Relaxed crystal structures

CsRb2P (Fm-3m), relaxed in r2SCAN+rVV10:
{"group": "Fm-3m", "cell": {"a": 8.312}, "sites": [["P", "4a", 0, 0, 0], ["Cs", "4b", 0.5, 0.5, 0.5], ["Rb", "8c", 0.25, 0.25, 0.25]]}

Cs2K4AsP (P4/mmm), relaxed in r2SCAN+rVV10:
{"group": "P4/mmm", "cell": {"a": 5.737, "c": 8.111}, "sites": [["P", "1a", 0, 0, 0], ["As", "1d", 0.5, 0.5, 0.5], ["Cs", "1c", 0.5, 0.5, 0], ["Cs", "1b", 0, 0, 0.5], ["K", "4i", 0, 0.5, 0.247]]}

Cs2K4BiP (P4/mmm), relaxed in r2SCAN+rVV10:
{"group": "P4/mmm", "cell": {"a": 5.91, "c": 8.405}, "sites": [["P", "1a", 0, 0, 0], ["Bi", "1d", 0.5, 0.5, 0.5], ["Cs", "1c", 0.5, 0.5, 0], ["Cs", "1b", 0, 0, 0.5], ["K", "4i", 0, 0.5, 0.2362]]}

Cs2K4SbP (P4/mmm), relaxed in r2SCAN+rVV10:
{"group": "P4/mmm", "cell": {"a": 5.865, "c": 8.323}, "sites": [["P", "1a", 0, 0, 0], ["Sb", "1d", 0.5, 0.5, 0.5], ["Cs", "1c", 0.5, 0.5, 0], ["Cs", "1b", 0, 0, 0.5], ["K", "4i", 0, 0.5, 0.2389]]}

CsRb2P (Cmcm), relaxed in r2SCAN+rVV10:
{"group": "Cmcm", "cell": {"a": 8.427, "b": 8.301, "c": 8.246}, "sites": [["Cs", "4c", 0, 0.2113, 0.25], ["Rb", "8e", 0.2731, 0, 0], ["P", "4c", 0, 0.7656, 0.25]]}

CsRbK4P2 (R-3m), relaxed in r2SCAN+rVV10:
{"group": "R-3m", "cell": {"a": 5.641, "c": 27.655}, "sites": [["Cs", "3a", 0, 0, 0], ["Rb", "3b", 0, 0, 0.5], ["P", "6c", 0, 0, 0.2493], ["K", "6c", 0, 0, 0.1261], ["K", "6c", 0, 0, 0.3762]]}

Cs2K4SbP (R-3m), relaxed in r2SCAN+rVV10:
{"group": "R-3m", "cell": {"a": 5.881, "c": 28.702}, "sites": [["P", "3a", 0, 0, 0], ["Sb", "3b", 0, 0, 0.5], ["Cs", "6c", 0, 0, 0.2481], ["K", "6c", 0, 0, 0.1192], ["K", "6c", 0, 0, 0.3704]]}

Cs2Rb4SbP (R-3m), relaxed in r2SCAN+rVV10:
{"group": "R-3m", "cell": {"a": 6.071, "c": 29.625}, "sites": [["P", "3a", 0, 0, 0], ["Sb", "3b", 0, 0, 0.5], ["Cs", "6c", 0, 0, 0.2458], ["Rb", "6c", 0, 0, 0.1184], ["Rb", "6c", 0, 0, 0.3695]]}

Rb2K4SbP (R-3m), relaxed in r2SCAN+rVV10:
{"group": "R-3m", "cell": {"a": 5.804, "c": 28.356}, "sites": [["P", "3a", 0, 0, 0], ["Sb", "3b", 0, 0, 0.5], ["Rb", "6c", 0, 0, 0.2456], ["K", "6c", 0, 0, 0.1181], ["K", "6c", 0, 0, 0.3691]]}
